Relaxed crystal structures

Gd2MgMnO6 (R-3), relaxed in r2SCAN+U+rVV10:
{"group": "R-3", "cell": {"a": 5.43, "c": 12.826}, "sites": [["Gd", "6c", 0, 0, 0.2533], ["Mg", "3a", 0, 0, 0], ["Mn", "3b", 0, 0, 0.5], ["O", "18f", 0.0161, 0.4258, 0.2494]]}

Gd2MnFeO6 (P21/c), relaxed in r2SCAN+U+rVV10:
{"group": "P2_1/n", "cell": {"a": 5.331, "b": 5.716, "c": 7.512, "beta": 89.55}, "sites": [["Gd", "4e", 0.9819, 0.0716, 0.2495], ["Mn", "2b", 0.5, 0, 0], ["Fe", "2c", 0, 0.5, 0], ["O", "4e", 0.7002, 0.3145, 0.0542], ["O", "4e", 0.1967, 0.1915, 0.9493], ["O", "4e", 0.1026, 0.4682, 0.2569]]}

Ca2MnSbO6 (P-1), relaxed in r2SCAN+U+rVV10:
{"group": "P-1", "cell": {"a": 5.482, "b": 5.624, "c": 7.553, "alpha": 89.56, "beta": 89.65, "gamma": 86.05}, "sites": [["Ca", "2i", 0.0027, 0.5521, 0.2499], ["Ca", "2i", 0.4841, 0.0515, 0.249], ["Mn", "1a", 0, 0, 0], ["Mn", "1h", 0.5, 0.5, 0.5], ["Sb", "1b", 0, 0, 0.5], ["Sb", "1e", 0.5, 0.5, 0], ["O", "2i", 0.0935, 0.0282, 0.754], ["O", "2i", 0.1844, 0.2786, 0.4513], ["O", "2i", 0.2177, 0.3137, 0.0438], ["O", "2i", 0.2967, 0.8022, 0.0472], ["O", "2i", 0.3031, 0.7926, 0.4492], ["O", "2i", 0.4081, 0.5341, 0.7453]]}

Bi2MnFeO6 (Cm), relaxed in r2SCAN+U+rVV10:
{"group": "Cm", "cell": {"a": 5.377, "b": 5.318, "c": 9.075, "beta": 87.87}, "sites": [["Bi", "2a", 0, 0, 0], ["Bi", "2a", -0.0046, 0, 0.4953], ["Fe", "2a", 0.5606, 0, 0.279], ["Mn", "2a", 0.5598, 0, 0.7879], ["O", "2a", 0.5932, 0, 0.0687], ["O", "2a", 0.5991, 0, 0.569], ["O", "4b", 0.3225, 0.2571, 0.3313], ["O", "4b", 0.3168, 0.254, 0.8362]]}

Bi2MnGaO6 (Cm), relaxed in r2SCAN+U+rVV10:
{"group": "Cm", "cell": {"a": 5.299, "b": 5.252, "c": 9.216, "beta": 87.91}, "sites": [["Bi", "2a", 0, 0, 0], ["Bi", "2a", -0.0016, 0, 0.4927], ["Ga", "2a", 0.556, 0, 0.275], ["Mn", "2a", 0.5524, 0, 0.7833], ["O", "2a", 0.5833, 0, 0.0731], ["O", "2a", 0.5922, 0, 0.5687], ["O", "4b", 0.3154, 0.2555, 0.3313], ["O", "4b", 0.3062, 0.2529, 0.8388]]}

Bi2MnGaO6 (Pc), relaxed in r2SCAN+U+rVV10:
{"group": "Pc", "cell": {"a": 9.2, "b": 5.274, "c": 5.283, "beta": 91.65}, "sites": [["Bi", "2a", 0, 0.2211, 0], ["Bi", "2a", 0.4937, 0.2285, 0.0004], ["Mn", "2a", 0.7128, 0.2545, 0.5465], ["Ga", "2a", 0.2222, 0.2567, 0.5524], ["O", "2a", 0.1577, 0.0285, 0.2896], ["O", "2a", 0.1846, 0.4508, 0.851], ["O", "2a", 0.4229, 0.2023, 0.5766], ["O", "2a", 0.6549, 0.0162, 0.2854], ["O", "2a", 0.6661, 0.4741, 0.8207], ["O", "2a", 0.9284, 0.2016, 0.5831]]}

Bi2MnAlO6 (Pc), relaxed in r2SCAN+U+rVV10:
{"group": "Pc", "cell": {"a": 8.224, "b": 5.314, "c": 5.372, "beta": 90.3}, "sites": [["Bi", "2a", 0, 0.2523, 0], ["Bi", "2a", 0.4839, 0.2393, -0.0173], ["Mn", "2a", 0.7195, 0.2544, 0.5319], ["Al", "2a", 0.2104, 0.2501, 0.5464], ["O", "2a", 0.1696, 0.0307, 0.2786], ["O", "2a", 0.2182, 0.45, 0.8578], ["O", "2a", 0.433, 0.1948, 0.5687], ["O", "2a", 0.7066, -0.0379, 0.3254], ["O", "2a", 0.6683, 0.5219, 0.7653], ["O", "2a", 0.9744, 0.3089, 0.5731]]}

Sr2MnSbO6 (I4/m), relaxed in r2SCAN+U+rVV10:
{"group": "I4/m", "cell": {"a": 5.444, "c": 8.346}, "sites": [["Sr", "4d", 0, 0.5, 0.25], ["Mn", "2a", 0, 0, 0], ["Sb", "2b", 0, 0, 0.5], ["O", "4e", 0, 0, 0.2656], ["O", "8h", 0.2918, 0.1996, 0]]}

Bi2MnGaO6 (C2/c), relaxed in r2SCAN+U+rVV10:
{"group": "C2/c", "cell": {"a": 9.655, "b": 5.466, "c": 9.874, "beta": 111.88}, "sites": [["Bi", "8f", 0.1344, 0.2087, 0.1301], ["Mn", "4e", 0, 0.2384, 0.75], ["Ga", "4d", 0.25, 0.25, 0.5], ["O", "8f", 0.0943, 0.1918, 0.5769], ["O", "8f", 0.1501, 0.5354, 0.3663], ["O", "8f", 0.3551, 0.5235, 0.1629]]}

Bi2MnGaO6 (P1), relaxed in r2SCAN+U+rVV10:
{"group": "P1", "cell": {"a": 5.637, "b": 5.69, "c": 5.448, "alpha": 61.39, "beta": 60.68, "gamma": 56.69}, "sites": [["Bi", "1a", 0, 0, 0], ["Bi", "1a", 0.4898, 0.5172, 0.4964], ["Mn", "1a", 0.2129, 0.2349, 0.2219], ["Ga", "1a", 0.7177, 0.7273, 0.728], ["O", "1a", 0.5091, 0.9319, 0.4119], ["O", "1a", 0.9413, 0.3962, 0.5449], ["O", "1a", 0.4025, 0.553, 0.9405], ["O", "1a", 0.888, 0.4614, 0.0487], ["O", "1a", 0.4106, 0.0362, 0.9182], ["O", "1a", 0.0013, 0.8932, 0.4623]]}
